Relaxed surfaces of LiRbN2O6 (I-42d)

Miller indices refer to the conventional cell with roughly a = 9.2 Å, c = 7.1 Å. A slab's termination, or an adsorbate's site, needn't be the most stable one. Unless it was free, the lattice is the bulk crystal's, which may come from another functional.

A (103) slab (10 Li, 20 N, 60 O and 10 Rb atoms), relaxed in r2SCAN with the first 36 atoms held:
100
Lattice="8.9212 0 0 -4.4606 13.9003 0 0 0 28.0699" pbc="T T F"
O 2.23 2.34 11.891
Li 4.461 5.312 12.033
O 1.638 7.713 12.334
N 2.874 7.713 12.334
Li 4.461 10.115 12.636
O 2.23 13.087 12.778
O 3.507 6.772 12.879
O 1.176 11.214 13.024
N 2.23 11.897 13.112
Rb 0 1.018 13.24
N 6.048 3.419 13.541
O 7.283 3.419 13.541
O 5.414 4.506 13.515
O -1.176 9.379 13.54
O 3.284 11.36 13.542
O 5.414 2.332 13.567
Rb 0 5.821 13.843
N -2.23 8.841 13.971
O 5.637 9.524 14.058
O 3.507 0.067 14.204
O -2.23 7.652 14.305
Li 0 10.624 14.446
O -2.823 13.025 14.748
N -1.587 13.025 14.748
Li 4.461 1.526 15.05
O 2.23 4.498 15.191
O -0.953 12.083 15.292
O 1.176 2.626 15.438
N 2.23 3.309 15.526
Rb 4.461 6.329 15.653
O 0.953 9.818 15.929
O 7.745 0.79 15.954
O 3.284 2.771 15.956
O 0.953 7.644 15.981
N 1.587 8.731 15.955
O 2.823 8.731 15.955
O 2.448 2.019 7.052
O 0.979 0.735 7.995
N 2.044 1.397 8.044
O 3.268 6.484 8.098
Rb 4.305 3.775 8.39
N 2.198 6.442 8.742
O 1.593 5.346 8.863
O 4.052 11.938 8.87
Rb 4.311 9.033 8.993
O 2.706 1.425 9.123
O 1.738 7.479 9.271
N 2.925 12.068 9.41
Li 0.049 0.094 9.541
O -1.129 3.763 9.487
O 2.196 11.072 9.605
O -2.117 7.636 9.808
O 2.562 13.215 9.762
N 7.49 2.666 10.016
O 6.289 2.344 10.109
Li 0.209 4.986 10.167
O -0.529 1.909 10.448
N 6.712 6.63 10.533
Rb 0.085 9.45 10.588
O 5.606 6.057 10.665
O -1.633 11.911 10.652
N -2.808 11.844 11.043
Rb 4.461 0.41 11.063
O -1.19 6.193 11.134
O 3.306 4.065 11.156
O -3.328 10.704 11.229
O -3.481 12.877 11.255
N 2.247 3.534 11.596
O 1.212 4.244 11.729
O 3.51 8.657 11.802
Rb 4.383 11.309 16.038
N 6.694 0.308 16.44
O 5.651 1.01 16.531
O 2.216 13.03 16.838
Li -0.018 2.112 16.875
O -0.753 5.215 16.917
N 7.286 4.477 17.431
Li -0.276 7.022 17.444
O 5.461 8.566 17.557
O 7.541 3.274 17.664
O 6.161 4.938 17.706
O -1.324 8.642 17.925
Li 3.506 8.586 18.031
N -2.444 9.167 17.963
Rb 0.033 11.647 18.011
O 1.332 1.4 18.181
O 3.393 6.705 18.417
O -2.542 10.35 18.4
O -3.722 13.223 18.382
N 1.613 0.226 18.495
Rb 4.179 2.88 18.57
N 2.223 6.249 18.61
O 2.044 5.037 18.729
O 1.273 7.073 18.678
O 3.363 10.403 18.755
O -1.709 13.849 18.924
Li 5.081 11.499 19.233
N 2.886 10.821 19.888
O 1.712 10.636 20.169
O 3.683 11.427 20.631

A (001) slab (6 Li, 12 N, 36 O and 6 Rb atoms), relaxed in r2SCAN with the first 22 atoms held:
60
Lattice="8.9212 0 0 0 8.9212 0 0 0 27.183" pbc="T T F"
Rb 0 0 11.711
Li 4.461 4.461 11.711
O 1.176 3.507 12.382
O 7.745 5.414 12.382
O 2.23 1.638 12.651
N 2.23 2.874 12.651
N 6.691 6.048 12.651
O 6.691 7.283 12.651
O 3.284 3.507 12.92
O 5.637 5.414 12.92
Rb 4.461 0 13.591
Li 0 4.461 13.591
O 7.968 1.176 14.263
O 0.953 7.745 14.263
O 6.099 2.23 14.532
N 7.334 2.23 14.532
N 1.587 6.691 14.532
O 2.823 6.691 14.532
O 7.968 3.284 14.801
O 0.953 5.637 14.801
Li 0 0 15.472
Rb 4.461 4.461 15.472
Li 0 0 8.428
O 2.834 0.609 8.759
O 6.087 8.312 8.759
O 0.882 1.555 8.926
O 8.039 7.366 8.926
N 2.159 1.621 9.061
N 6.763 7.3 9.061
O 2.661 2.658 9.475
O 6.26 6.263 9.475
Li 4.461 0 9.762
Rb 0 4.461 9.885
O 7.255 1.88 10.306
O 1.666 7.041 10.306
N 6.105 2.212 10.668
O 5.807 3.419 10.73
O 3.114 5.502 10.73
N 2.817 6.709 10.668
O 5.258 1.33 10.977
O 3.664 7.591 10.977
O 2.982 0.772 16.07
O 5.939 8.149 16.07
N 2.117 1.585 16.451
N 6.804 7.336 16.451
O 2.37 2.791 16.588
O 6.551 6.13 16.588
O 0.942 1.173 16.707
O 7.979 7.749 16.707
Rb 0 4.461 17.283
Li 4.461 0 17.463
O 5.282 2.034 17.558
O 3.639 6.887 17.558
N 6.202 1.61 18.283
N 2.719 7.311 18.283
O 7.215 2.301 18.534
O 1.707 6.62 18.534
O 6.102 0.44 18.759
O 2.819 8.481 18.759
Rb 0 0 19.151
